Relaxed structures from a DFT study of B on Mg's site next to F on O's site in MgO (Fm-3m)

They can include metastable forms and reference structures, such as a clean host or a free molecule. Learned potentials proposed many of the starting structures, and made any amorphous part.

A periodic cell (BFMg79O79, charge +2), relaxed in HSE06:
160
Lattice="4.2019 8.4039 -8.4039 8.4039 8.4039 4.2019 8.4039 -8.4039 4.2019" pbc="T T T"
Mg 6.346 8.403 -6.384
O 6.274 6.308 -6.317
Mg 4.221 6.197 -6.199
O 6.253 8.398 -4.252
O 8.449 2.06 -4.202
Mg 10.578 2.155 -4.198
O 2.105 4.204 -4.205
Mg 4.199 4.177 -4.177
O 6.301 4.201 -4.211
Mg 8.411 4.205 -4.206
O 10.493 4.224 -4.205
O 4.196 6.323 -4.204
Mg 6.314 6.306 -4.203
O 8.393 6.307 -4.212
Mg 10.502 6.312 -4.205
Mg 8.398 8.403 -4.222
O 10.503 8.403 -4.204
Mg 12.604 8.394 -4.199
O 8.394 10.502 -4.214
Mg 10.492 10.479 -4.207
O 12.609 10.477 -4.198
Mg 12.609 12.475 -4.193
O 10.529 12.605 -4.201
O 12.534 15.049 -4.156
O 12.516 -0.089 -2.426
Mg 12.602 2.152 -2.18
Mg 6.29 0.002 -2.096
O 8.409 -0.003 -2.129
O 2.08 2.084 -2.104
Mg 4.206 2.106 -2.089
O 6.314 2.105 -2.109
Mg 8.401 2.118 -2.108
O 10.512 2.077 -2.111
O 14.678 2.078 -2.114
O 4.204 4.205 -2.103
Mg 6.305 4.204 -2.102
O 8.406 4.203 -2.105
Mg 10.503 4.222 -2.103
O 12.597 4.223 -2.091
Mg 14.699 4.202 -2.114
O 16.814 4.208 -2.089
O 6.301 6.31 -2.107
Mg 8.403 6.298 -2.12
O 10.493 6.312 -2.098
Mg 12.599 6.309 -2.097
O 14.707 6.309 -2.092
O 8.39 8.407 -2.132
Mg 10.508 8.402 -2.114
O 12.599 8.403 -2.094
Mg 14.688 8.401 -2.104
O 16.838 8.398 -2.056
Mg 8.395 10.509 -2.117
O 10.498 10.501 -2.104
Mg 12.601 10.482 -2.087
O 14.711 10.503 -2.097
Mg 16.817 10.508 -2.09
Mg 10.491 12.581 -2.089
O 12.6 12.604 -2.125
Mg 14.723 12.599 -2.105
Mg 10.402 0.022 -1.996
Mg 8.413 8.416 -0.111
Mg 6.306 -2.105 0
O 8.411 -2.091 -0.012
Mg 10.492 -2.114 0.02
O 2.227 0.004 -0.021
Mg 4.241 0.015 -0.001
O 6.317 0.003 -0.006
Mg 8.383 0.001 0.021
O 10.527 -0.002 -0.001
Mg 2.053 2.058 -0.008
O 4.221 2.118 -0.002
Mg 6.307 2.108 -0.004
O 8.414 2.102 -0.001
Mg 10.51 2.118 0.007
O 12.593 2.061 -0.042
Mg 14.689 2.09 -0.025
Mg 4.195 4.194 0.002
O 6.316 4.214 0.007
Mg 8.406 4.2 -0.011
O 10.494 4.207 0.009
Mg 12.598 4.202 -0.007
O 14.697 4.195 -0.006
Mg 16.775 4.172 -0.006
Mg 18.803 6.194 -0.014
Mg 6.301 6.3 -0.013
O 8.398 6.322 0.009
Mg 10.504 6.313 -0.001
O 12.591 6.304 0.012
Mg 14.679 6.291 -0.001
O 16.81 6.325 0
O 19.251 8.334 0.045
O 10.483 8.404 0.018
Mg 12.597 8.404 0.003
O 14.684 8.405 -0.003
Mg 16.683 8.407 0.005
Mg 10.496 10.499 0.008
O 12.599 10.507 0.002
Mg 14.694 10.512 0.001
Mg 12.603 0.002 0.107
B 20.48 7.874 0.529
F 8.398 8.4 1.968
Mg 6.306 -4.183 2.101
O 8.405 -4.17 2.082
Mg 10.508 -4.196 2.114
Mg 4.216 -2.1 2.098
O 6.307 -2.096 2.096
Mg 8.404 -2.094 2.101
O 10.513 -2.092 2.102
Mg 12.606 -2.11 2.12
O 4.218 -0.001 2.103
Mg 6.305 -0.001 2.103
O 8.412 0 2.099
Mg 10.498 -0.001 2.123
O 12.608 0.003 2.124
Mg 14.703 0.002 2.094
Mg 4.199 2.098 2.084
O 6.313 2.104 2.102
Mg 8.407 2.084 2.096
O 10.507 2.105 2.109
Mg 12.605 2.11 2.112
O 14.698 2.093 2.092
Mg 6.298 4.18 2.088
O 8.399 4.227 2.145
Mg 10.506 4.209 2.112
O 12.594 4.2 2.1
Mg 14.699 4.195 2.099
O 16.808 4.2 2.09
O 6.336 6.334 2.131
Mg 8.401 6.262 2.061
O 10.452 6.332 2.126
Mg 12.617 6.301 2.103
O 14.711 6.298 2.095
Mg 16.788 6.288 2.11
O 18.92 6.312 2.082
Mg 10.584 8.416 2.147
O 12.63 8.404 2.088
O 8.405 -6.171 4.181
Mg 8.416 -4.156 4.2
O 10.52 -4.183 4.203
O 8.406 -2.088 4.204
Mg 10.507 -2.099 4.206
O 12.62 -2.092 4.216
O 10.516 0 4.216
Mg 12.605 0.001 4.205
O 14.725 -0.001 4.214
Mg 10.516 2.088 4.21
O 12.609 2.101 4.217
Mg 14.714 2.105 4.201
O 16.804 2.088 4.214
O 10.463 4.242 4.206
Mg 12.61 4.207 4.205
O 14.711 4.192 4.203
Mg 16.806 4.203 4.201
O 12.624 6.29 4.199
Mg 10.554 6.375 4.206
Mg 12.585 -2.108 6.293
Mg 14.67 -0.002 6.266
O 14.738 2.053 6.326
Mg 16.818 2.187 6.348
O 12.61 4.195 6.303

A periodic cell (BFMg79O79, charge +1, net moment 1 μB), relaxed in HSE06:
160
Lattice="4.2019 8.4039 -8.4039 8.4039 8.4039 4.2019 8.4039 -8.4039 4.2019" pbc="T T T"
Mg 6.317 8.399 -6.396
O 6.282 6.305 -6.315
Mg 4.188 6.236 -6.246
O 6.255 8.399 -4.252
O 8.446 2.066 -4.202
Mg 10.585 2.126 -4.194
O 2.102 4.193 -4.195
Mg 4.199 4.185 -4.187
O 6.305 4.2 -4.209
Mg 8.413 4.203 -4.206
O 10.487 4.231 -4.205
O 4.195 6.314 -4.209
Mg 6.306 6.306 -4.215
O 8.392 6.309 -4.212
Mg 10.499 6.315 -4.206
Mg 8.394 8.405 -4.227
O 10.508 8.408 -4.203
Mg 12.608 8.403 -4.199
O 8.392 10.502 -4.215
Mg 10.495 10.49 -4.207
O 12.609 10.495 -4.197
Mg 12.599 12.534 -4.185
O 10.511 12.599 -4.2
O 12.499 14.926 -4.132
O 12.504 -0.101 -2.391
Mg 12.598 2.123 -2.191
Mg 6.303 0.001 -2.102
O 8.408 -0.004 -2.114
O 2.078 2.079 -2.099
Mg 4.209 2.104 -2.089
O 6.318 2.106 -2.108
Mg 8.411 2.111 -2.108
O 10.51 2.085 -2.109
O 14.681 2.081 -2.117
O 4.205 4.205 -2.105
Mg 6.306 4.205 -2.104
O 8.406 4.205 -2.105
Mg 10.507 4.217 -2.106
O 12.598 4.232 -2.085
Mg 14.697 4.2 -2.117
O 16.811 4.206 -2.094
O 6.3 6.31 -2.11
Mg 8.402 6.296 -2.122
O 10.495 6.316 -2.099
Mg 12.602 6.312 -2.093
O 14.709 6.312 -2.095
Mg 16.796 6.295 -2.105
O 8.39 8.406 -2.138
Mg 10.512 8.405 -2.115
O 12.605 8.407 -2.095
Mg 14.701 8.404 -2.099
O 16.835 8.399 -2.065
Mg 8.393 10.511 -2.119
O 10.497 10.5 -2.102
Mg 12.603 10.493 -2.089
O 14.713 10.505 -2.097
Mg 16.818 10.506 -2.089
Mg 10.487 12.584 -2.084
O 12.599 12.601 -2.11
Mg 14.715 12.607 -2.105
Mg 10.441 -0.012 -2.044
Mg 8.409 8.413 -0.123
Mg 6.308 -2.109 0.002
O 8.403 -2.096 -0.003
Mg 10.49 -2.117 0.014
O 2.294 0.001 -0.015
Mg 4.263 0.013 0.002
O 6.324 0.004 -0.004
Mg 8.395 0.002 0.011
O 10.519 -0.003 -0.005
Mg 2.042 2.045 -0.005
O 4.231 2.124 -0.004
Mg 6.312 2.112 -0.003
O 8.414 2.107 0.001
Mg 10.51 2.111 -0.004
O 12.593 2.065 -0.042
Mg 14.687 2.089 -0.03
Mg 4.196 4.195 0.001
O 6.316 4.216 0.004
Mg 8.407 4.207 -0.007
O 10.496 4.21 0.009
Mg 12.598 4.201 -0.011
O 14.696 4.194 -0.006
Mg 16.782 4.18 -0.006
Mg 18.833 6.225 0.017
Mg 6.304 6.304 -0.009
O 8.399 6.317 0.004
Mg 10.501 6.316 0.002
O 12.595 6.307 0.013
Mg 14.69 6.293 0
O 16.804 6.307 0.002
O 10.491 8.405 0.01
Mg 12.603 8.406 0.004
O 14.704 8.404 -0.003
Mg 16.742 8.397 0.013
Mg 10.495 10.495 0.011
O 12.603 10.506 0.003
Mg 14.705 10.508 0.001
Mg 12.595 -0.005 0.062
O 19.129 8.296 0.07
B 20.601 7.995 0.363
F 8.396 8.397 1.878
Mg 6.307 -4.187 2.106
O 8.404 -4.167 2.08
Mg 10.506 -4.198 2.116
Mg 4.211 -2.096 2.095
O 6.307 -2.094 2.099
Mg 8.404 -2.091 2.098
O 10.511 -2.091 2.101
Mg 12.605 -2.108 2.111
O 4.226 0 2.11
Mg 6.31 0.002 2.105
O 8.413 0.005 2.1
Mg 10.501 0.002 2.113
O 12.604 0.002 2.11
Mg 14.695 0.001 2.085
Mg 4.198 2.096 2.081
O 6.314 2.107 2.102
Mg 8.408 2.096 2.1
O 10.507 2.106 2.105
Mg 12.603 2.106 2.104
O 14.695 2.092 2.089
Mg 6.297 4.19 2.095
O 8.4 4.226 2.138
Mg 10.504 4.211 2.111
O 12.594 4.199 2.098
Mg 14.698 4.192 2.098
O 16.799 4.191 2.096
O 6.328 6.327 2.119
Mg 8.395 6.273 2.097
O 10.456 6.335 2.124
Mg 12.617 6.303 2.107
O 14.711 6.295 2.098
Mg 16.791 6.284 2.114
O 18.886 6.277 2.118
O 12.64 8.404 2.082
Mg 10.577 8.413 2.163
O 8.403 -6.107 4.188
O 10.525 -4.174 4.201
Mg 8.414 -4.137 4.204
O 8.407 -2.079 4.204
Mg 10.512 -2.095 4.205
O 12.619 -2.09 4.211
O 10.516 0.005 4.212
Mg 12.61 0.002 4.204
O 14.717 -0.001 4.207
Mg 10.512 2.098 4.209
O 12.609 2.102 4.213
Mg 14.715 2.099 4.204
O 16.803 2.089 4.208
O 10.47 4.237 4.205
Mg 12.607 4.208 4.206
O 14.709 4.187 4.206
Mg 16.804 4.197 4.205
O 12.631 6.283 4.199
Mg 10.526 6.383 4.21
Mg 14.679 -0.008 6.3
O 14.739 2.054 6.326
O 12.61 4.194 6.303
Mg 16.815 2.175 6.365

A periodic cell (BFMg79O79), relaxed in HSE06:
160
Lattice="4.2019 8.4039 -8.4039 8.4039 8.4039 4.2019 8.4039 -8.4039 4.2019" pbc="T T T"
Mg 4.222 6.28 -6.32
O 6.317 6.294 -6.298
Mg 6.321 8.383 -6.316
Mg 8.402 10.5 -6.292
Mg 10.48 2.132 -4.409
O 8.361 2.098 -4.273
O 10.513 4.255 -4.282
O 12.581 2.097 -4.212
Mg 4.213 4.184 -4.198
O 6.306 4.197 -4.203
Mg 8.421 4.192 -4.21
O 4.219 6.261 -4.188
Mg 6.352 6.255 -4.197
O 8.414 6.301 -4.207
Mg 10.51 6.311 -4.22
O 6.342 8.385 -4.186
Mg 8.425 8.392 -4.199
O 10.51 8.405 -4.209
Mg 12.607 8.415 -4.199
O 8.403 10.501 -4.192
Mg 10.516 10.506 -4.211
O 12.588 10.502 -4.184
O 10.501 12.612 -4.194
F 10.233 2.392 -2.587
Mg 10.539 0.001 -2.155
O 12.661 -0.059 -2.122
Mg 6.294 0.009 -2.101
O 8.458 0.036 -2.088
O 2.096 2.104 -2.101
Mg 4.196 2.101 -2.102
O 6.277 2.102 -2.118
Mg 8.347 2.126 -2.051
Mg 12.592 2.065 -2.15
O 14.668 2.084 -2.066
O 12.566 4.148 -2.082
O 4.192 4.195 -2.091
Mg 6.302 4.201 -2.086
O 8.386 4.22 -2.103
Mg 14.682 4.187 -2.083
O 16.787 4.19 -2.081
Mg 10.481 4.269 -2.05
O 6.306 6.294 -2.098
Mg 8.405 6.301 -2.088
O 10.507 6.328 -2.119
Mg 12.598 6.311 -2.094
O 14.694 6.281 -2.082
Mg 16.803 6.289 -2.089
Mg 6.327 8.39 -2.058
O 8.409 8.405 -2.097
Mg 10.508 8.407 -2.104
O 12.604 8.404 -2.094
Mg 14.702 8.395 -2.09
O 16.812 8.39 -2.096
Mg 8.412 10.504 -2.097
O 10.501 10.507 -2.1
Mg 12.598 10.504 -2.103
O 14.69 10.503 -2.103
Mg 10.51 12.603 -2.106
O 12.602 12.607 -2.099
Mg 14.711 12.606 -2.105
B 11.189 1.396 -0.391
Mg 6.31 -2.078 -0.013
Mg 10.529 -2.144 0.018
O 8.453 -2.048 -0.008
O 2.105 0.005 -0.004
Mg 4.2 -0.003 -0.005
O 6.289 -0.002 -0.011
Mg 8.398 0.094 0.004
Mg 2.094 2.098 -0.002
O 4.18 2.101 0.011
Mg 6.27 2.114 0.014
O 8.26 2.106 -0.007
Mg 14.75 2.077 0.024
Mg 8.46 4.143 0.005
Mg 4.193 4.196 0.019
O 6.276 4.21 0.008
Mg 12.512 4.213 0.01
O 14.656 4.156 0.007
Mg 16.808 4.199 0.006
O 10.5 4.343 -0.006
Mg 6.316 6.279 0.012
O 8.392 6.319 0.004
Mg 10.493 6.333 0.016
O 12.615 6.317 0.002
Mg 14.695 6.297 0.008
O 16.806 6.303 0.013
Mg 18.913 6.296 -0.009
Mg 8.408 8.4 0.005
O 10.505 8.414 0.002
Mg 12.607 8.407 0.003
O 14.71 8.4 0.007
Mg 16.804 8.422 -0.008
O 18.915 8.427 -0.009
Mg 10.507 10.504 -0.005
O 12.6 10.505 -0.002
Mg 14.704 10.507 -0.011
O 10.508 12.604 -0.002
Mg 12.781 -0.179 0.087
O 10.725 0.128 0.135
O 12.458 1.874 0.127
Mg 8.468 2.103 2.047
Mg 10.5 4.135 2.047
Mg 6.305 -4.162 2.061
O 8.413 -4.192 2.08
Mg 10.502 -4.205 2.108
Mg 4.211 -2.101 2.09
O 6.316 -2.075 2.073
Mg 8.419 -2.077 2.092
O 10.516 -2.093 2.099
Mg 12.613 -2.129 2.148
O 4.199 0 2.1
Mg 6.311 0.016 2.092
O 8.431 0.006 2.088
O 6.282 2.099 2.117
O 14.694 2.09 2.095
Mg 6.311 4.187 2.098
O 8.404 4.195 2.101
O 12.602 4.179 2.088
Mg 14.691 4.197 2.096
O 16.808 4.21 2.099
O 6.301 6.296 2.111
Mg 8.416 6.284 2.091
O 10.507 6.319 2.115
Mg 12.593 6.301 2.098
O 14.716 6.309 2.098
Mg 16.817 6.321 2.107
O 18.923 6.333 2.127
O 8.406 8.408 2.1
Mg 10.508 8.402 2.103
O 12.603 8.409 2.1
O 12.651 -0.05 2.164
Mg 10.533 0.049 2.183
Mg 12.549 2.07 2.176
O 10.51 2.09 2.258
Mg 8.38 -4.194 4.191
O 10.485 -4.212 4.215
O 8.411 -2.099 4.204
Mg 10.499 -2.108 4.219
O 12.599 -2.121 4.227
O 10.509 -0.024 4.243
Mg 12.617 -0.021 4.232
O 14.718 -0.008 4.214
Mg 10.485 2.111 4.238
O 12.62 2.096 4.228
Mg 14.707 2.103 4.191
O 16.811 2.105 4.191
Mg 8.413 4.189 4.189
O 10.504 4.214 4.217
Mg 12.594 4.206 4.194
O 14.716 4.22 4.184
Mg 16.812 4.21 4.191
O 8.399 6.295 4.194
Mg 10.508 6.288 4.188
O 12.609 6.303 4.192
Mg 8.418 8.386 4.18
O 14.714 2.106 6.241
Mg 14.713 -0.022 6.284
Mg 12.58 2.103 6.278
Mg 16.821 2.104 6.275
O 12.61 4.209 6.285

A periodic cell (BFMg79O79, charge +2), relaxed in DD-r2SCAN (33.3% exact exchange):
160
Lattice="4.1658 8.3316 -8.3316 8.3316 8.3316 4.1658 8.3316 -8.3316 4.1658" pbc="T T T"
O 6.221 6.254 -6.262
Mg 6.291 8.332 -6.327
Mg 4.186 6.145 -6.146
O 8.376 2.043 -4.166
Mg 10.486 2.135 -4.163
O 2.088 4.167 -4.169
O 6.248 4.165 -4.174
Mg 8.34 4.169 -4.17
O 10.405 4.186 -4.169
O 4.161 6.268 -4.168
Mg 6.261 6.252 -4.167
O 8.322 6.252 -4.176
Mg 10.413 6.257 -4.17
O 6.201 8.326 -4.215
Mg 8.327 8.331 -4.186
O 10.414 8.331 -4.169
Mg 12.496 8.322 -4.163
O 8.323 10.412 -4.178
Mg 10.403 10.389 -4.171
O 12.501 10.389 -4.162
Mg 12.501 12.373 -4.158
O 10.439 12.497 -4.165
Mg 4.165 4.142 -4.142
O 12.429 14.916 -4.121
O 12.411 -0.086 -2.398
Mg 12.495 2.132 -2.159
Mg 6.237 0.002 -2.079
O 8.338 -0.003 -2.11
O 2.063 2.066 -2.087
Mg 4.17 2.087 -2.072
O 6.26 2.087 -2.091
Mg 8.329 2.099 -2.089
O 10.422 2.059 -2.092
O 14.554 2.061 -2.096
O 4.169 4.169 -2.084
Mg 6.251 4.168 -2.084
O 8.334 4.167 -2.087
Mg 10.414 4.184 -2.085
O 12.49 4.186 -2.074
Mg 14.574 4.166 -2.096
O 16.671 4.172 -2.072
Mg 8.332 6.244 -2.101
O 6.248 6.256 -2.089
O 10.405 6.258 -2.08
Mg 12.492 6.254 -2.079
O 14.582 6.255 -2.075
O 8.32 8.334 -2.113
Mg 10.419 8.33 -2.096
O 12.491 8.33 -2.076
Mg 14.564 8.329 -2.086
Mg 8.324 10.419 -2.099
O 10.409 10.411 -2.085
Mg 12.494 10.392 -2.07
O 14.585 10.413 -2.079
Mg 16.673 10.418 -2.073
Mg 10.402 12.474 -2.071
O 12.493 12.496 -2.106
Mg 14.597 12.49 -2.086
Mg 10.315 0.022 -1.98
O 16.694 8.326 -2.039
Mg 8.341 8.343 -0.108
Mg 6.253 -2.087 0
O 8.34 -2.074 -0.012
Mg 10.403 -2.095 0.02
O 2.2 0.003 -0.021
Mg 4.204 0.014 -0.002
O 6.263 0.003 -0.006
Mg 8.313 0.001 0.021
O 10.437 -0.002 -0.001
Mg 2.038 2.041 -0.008
O 12.486 2.045 -0.041
O 4.183 2.098 -0.003
Mg 6.253 2.089 -0.004
O 8.342 2.084 -0.001
Mg 10.42 2.099 0.007
Mg 14.565 2.073 -0.024
Mg 16.632 4.138 -0.006
Mg 4.16 4.158 0.001
O 6.262 4.177 0.007
Mg 8.334 4.164 -0.01
O 10.405 4.171 0.008
Mg 12.491 4.166 -0.007
O 14.572 4.16 -0.005
Mg 18.644 6.143 -0.014
Mg 6.248 6.246 -0.013
O 12.484 6.249 0.011
Mg 14.555 6.237 -0.001
O 8.326 6.268 0.009
Mg 10.415 6.258 -0.002
O 16.667 6.271 0
O 10.393 8.332 0.018
Mg 12.489 8.331 0.002
O 14.56 8.333 -0.003
Mg 16.545 8.334 0.005
O 19.083 8.264 0.045
Mg 10.407 10.409 0.007
O 12.491 10.416 0.001
Mg 14.57 10.421 0.001
Mg 12.495 0.002 0.101
B 20.311 7.813 0.522
Mg 8.331 6.211 2.044
F 8.326 8.327 1.953
Mg 10.418 -4.16 2.095
Mg 6.253 -4.148 2.082
O 8.334 -4.136 2.065
Mg 4.18 -2.082 2.08
O 6.253 -2.079 2.078
Mg 8.332 -2.076 2.083
O 10.423 -2.075 2.084
Mg 12.498 -2.091 2.101
O 4.181 -0.002 2.084
Mg 6.252 -0.001 2.085
O 8.34 0.001 2.081
Mg 10.409 -0.001 2.104
O 12.5 0.003 2.104
Mg 14.577 0.002 2.075
Mg 4.164 2.08 2.066
O 6.259 2.086 2.083
Mg 8.335 2.068 2.079
O 10.417 2.087 2.09
Mg 12.497 2.092 2.093
O 14.573 2.076 2.074
Mg 6.244 4.145 2.07
O 8.328 4.192 2.125
Mg 10.417 4.172 2.092
O 12.487 4.164 2.082
Mg 14.573 4.159 2.081
O 16.665 4.164 2.073
Mg 12.508 6.247 2.084
O 14.585 6.244 2.077
Mg 16.644 6.235 2.092
O 6.282 6.28 2.113
O 10.364 6.278 2.106
O 18.76 6.259 2.063
Mg 10.49 8.343 2.127
O 12.52 8.331 2.071
O 8.333 -6.126 4.145
Mg 8.344 -4.122 4.163
O 10.429 -4.149 4.166
O 8.334 -2.07 4.167
Mg 10.417 -2.081 4.17
O 12.512 -2.074 4.179
O 10.426 0 4.179
Mg 12.498 0.002 4.168
O 14.6 -0.001 4.178
Mg 10.425 2.071 4.173
O 12.502 2.083 4.179
Mg 14.588 2.088 4.164
O 16.66 2.069 4.179
O 10.374 4.205 4.17
Mg 12.502 4.17 4.168
O 14.585 4.156 4.167
Mg 16.662 4.167 4.165
O 12.515 6.237 4.163
Mg 10.463 6.319 4.17
Mg 12.478 -2.09 6.239
Mg 14.547 0 6.212
O 12.502 4.159 6.248
O 14.612 2.036 6.27
Mg 16.674 2.164 6.291

A periodic cell (BFMg79O79, charge +1, net moment 1 μB), relaxed in DD-r2SCAN (33.3% exact exchange):
160
Lattice="4.1658 8.3316 -8.3316 8.3316 8.3316 4.1658 8.3316 -8.3316 4.1658" pbc="T T T"
O 6.227 6.249 -6.26
Mg 6.262 8.326 -6.338
Mg 4.152 6.181 -6.192
O 8.372 2.048 -4.165
Mg 10.491 2.105 -4.157
Mg 4.163 4.148 -4.151
O 6.25 4.162 -4.172
Mg 8.34 4.164 -4.169
O 10.398 4.192 -4.167
Mg 6.251 6.25 -4.177
O 4.158 6.258 -4.171
O 8.32 6.252 -4.175
Mg 10.408 6.258 -4.169
O 12.499 6.268 -4.163
O 6.203 8.324 -4.214
Mg 8.322 8.331 -4.19
O 10.416 8.334 -4.166
Mg 12.499 8.33 -4.162
O 8.32 10.41 -4.177
Mg 10.404 10.399 -4.17
O 12.5 10.405 -4.16
O 10.419 12.489 -4.162
Mg 12.49 12.432 -4.149
O 12.391 14.784 -4.096
O 12.397 -0.101 -2.358
Mg 12.49 2.102 -2.17
Mg 6.249 -0.001 -2.083
O 8.335 -0.006 -2.095
O 2.06 2.059 -2.081
Mg 4.172 2.084 -2.071
O 6.262 2.086 -2.089
Mg 8.337 2.091 -2.088
O 10.418 2.065 -2.09
O 14.556 2.062 -2.097
O 4.168 4.166 -2.086
Mg 6.251 4.166 -2.085
O 8.333 4.167 -2.086
Mg 10.416 4.178 -2.087
O 12.49 4.192 -2.068
Mg 14.57 4.162 -2.098
O 16.666 4.169 -2.076
Mg 8.329 6.241 -2.102
Mg 16.651 6.24 -2.087
O 6.246 6.254 -2.091
O 10.405 6.259 -2.08
Mg 12.493 6.256 -2.075
O 14.582 6.255 -2.076
O 8.318 8.332 -2.118
Mg 10.421 8.331 -2.096
O 12.496 8.333 -2.076
Mg 14.575 8.33 -2.08
Mg 8.32 10.418 -2.1
O 10.406 10.408 -2.083
Mg 12.494 10.401 -2.072
O 14.586 10.413 -2.079
Mg 16.673 10.414 -2.071
Mg 10.397 12.474 -2.066
O 12.49 12.491 -2.091
Mg 14.588 12.496 -2.085
Mg 10.351 -0.013 -2.026
O 16.689 8.325 -2.048
Mg 8.336 8.338 -0.119
Mg 6.253 -2.092 0.003
O 8.33 -2.08 -0.002
Mg 10.4 -2.101 0.015
O 2.268 -0.002 -0.015
Mg 4.224 0.01 0.002
O 6.268 0.002 -0.003
Mg 8.323 0.001 0.011
O 10.427 -0.005 -0.004
Mg 2.026 2.027 -0.004
O 12.485 2.047 -0.04
O 4.192 2.102 -0.003
Mg 6.257 2.092 -0.003
O 8.341 2.087 0.001
Mg 10.418 2.091 -0.003
Mg 14.561 2.07 -0.028
Mg 16.637 4.143 -0.005
Mg 4.16 4.158 0.001
O 6.26 4.177 0.005
Mg 8.334 4.169 -0.006
O 10.406 4.172 0.009
Mg 12.49 4.163 -0.01
O 14.57 4.156 -0.005
Mg 6.248 6.248 -0.008
Mg 14.564 6.238 0
Mg 18.671 6.17 0.018
O 8.326 6.262 0.006
Mg 10.41 6.259 0.002
O 12.486 6.251 0.013
O 16.659 6.251 0.002
O 10.4 8.331 0.011
Mg 12.495 8.332 0.004
O 14.578 8.33 -0.002
Mg 16.604 8.323 0.014
Mg 10.405 10.404 0.011
O 12.494 10.413 0.004
Mg 14.579 10.415 0.002
O 10.414 12.487 0.007
Mg 12.486 -0.007 0.055
O 18.952 8.224 0.07
B 20.427 7.928 0.358
F 8.322 8.323 1.866
Mg 6.252 -4.154 2.089
Mg 10.415 -4.164 2.098
O 8.331 -4.135 2.064
Mg 4.173 -2.081 2.077
O 6.252 -2.078 2.081
Mg 8.331 -2.075 2.081
O 10.42 -2.076 2.084
Mg 12.496 -2.091 2.092
O 4.188 -0.002 2.091
Mg 6.255 0.001 2.087
O 8.34 0.004 2.083
Mg 10.411 0 2.095
O 12.495 0 2.091
Mg 14.568 -0.001 2.067
Mg 4.161 2.076 2.065
O 6.259 2.087 2.084
Mg 8.335 2.077 2.083
O 10.416 2.087 2.087
Mg 12.494 2.086 2.085
O 14.569 2.072 2.072
Mg 6.242 4.153 2.077
O 8.326 4.188 2.118
Mg 10.413 4.173 2.093
O 12.485 4.162 2.08
Mg 14.571 4.155 2.081
O 16.654 4.154 2.079
Mg 8.323 6.219 2.08
Mg 12.507 6.248 2.089
O 14.584 6.24 2.081
Mg 16.646 6.229 2.097
O 18.724 6.222 2.1
O 6.273 6.271 2.102
O 10.366 6.278 2.105
Mg 10.482 8.339 2.143
O 12.529 8.33 2.066
O 8.33 -6.062 4.153
Mg 8.34 -4.106 4.168
O 10.433 -4.142 4.165
Mg 10.42 -2.078 4.169
O 12.509 -2.074 4.175
O 10.425 0.003 4.176
Mg 12.5 0.001 4.168
O 14.591 -0.003 4.172
Mg 10.42 2.079 4.173
O 12.5 2.082 4.177
Mg 14.587 2.08 4.168
O 16.658 2.068 4.174
O 10.381 4.199 4.169
Mg 12.498 4.17 4.17
O 14.582 4.15 4.17
Mg 16.659 4.159 4.17
O 12.521 6.228 4.163
Mg 10.434 6.323 4.174
Mg 14.553 -0.009 6.246
O 12.501 4.156 6.249
O 14.611 2.035 6.271
Mg 16.67 2.151 6.309
